Relaxed surfaces of Cs3I6B (P3)

Miller indices refer to the conventional cell with roughly a = 6.8 Å, c = 12.4 Å. A slab's termination, or an adsorbate's site, needn't be the most stable one. Unless it was free, the lattice is the bulk crystal's, which may come from another functional.

A (01-11) slab (6 B, 18 Cs and 36 I atoms), relaxed in r2SCAN with the first 24 atoms held:
60
Lattice="13.5565 0 0 -3.3891 13.71 0 0 0 32.2946" pbc="T T F"
Cs 3.389 2.507 13.495
Cs 10.167 2.507 13.495
I -1.141 10.332 14.295
I 5.637 10.332 14.295
I 0 4.522 14.706
I 6.778 4.522 14.706
Cs 3.389 6.987 15.703
Cs 10.167 6.987 15.703
I 2.127 11.063 15.838
I 8.905 11.063 15.838
B 0 10.505 16.201
B 6.778 10.505 16.201
Cs 0 1.052 16.349
Cs 6.778 1.052 16.349
I 0 8.421 17.189
I 6.778 8.421 17.189
I 3.389 3.041 17.572
I 10.167 3.041 17.572
I -0.986 11.909 17.623
I 5.792 11.909 17.623
Cs 0 5.021 18.8
Cs 6.778 5.021 18.8
I 2.248 12.845 19.6
I 9.027 12.845 19.6
I 9.675 8.259 8.114
I 2.82 7.237 8.423
Cs -0.03 0.367 8.836
I 3.115 2.178 9.712
I 10.393 2.244 9.725
I 6.121 8.024 9.841
I -0.682 8.552 9.895
B 10.635 8.558 10.097
B 3.93 7.856 10.248
Cs 6.752 4.04 10.56
Cs 0.026 4.734 10.796
I 10.03 10.563 10.999
Cs 6.342 12.2 11.025
I 3.199 9.851 11.054
Cs 0.189 12.288 11.281
I 10.017 6.886 11.537
I 3.577 6.281 11.888
I 6.759 0.548 12.477
I -0.026 0.553 12.558
I 10.144 7.052 19.555
I 3.361 7.137 19.674
Cs 0.566 9.491 20.828
Cs 6.139 9.651 20.833
I 5.499 13.504 21.249
Cs 9.859 3.671 21.523
B 3.265 13.57 21.47
B 9.967 13.25 21.605
I -1.404 12.768 21.676
I 6.139 2.045 21.87
I -0.395 1.75 22.124
Cs 3.153 4.464 22.336
I -0.372 6.005 22.595
I 6.865 6.158 22.578
Cs 10.074 8.138 23.097
I 8.883 11.995 23.178
I 2.62 12.265 23.19
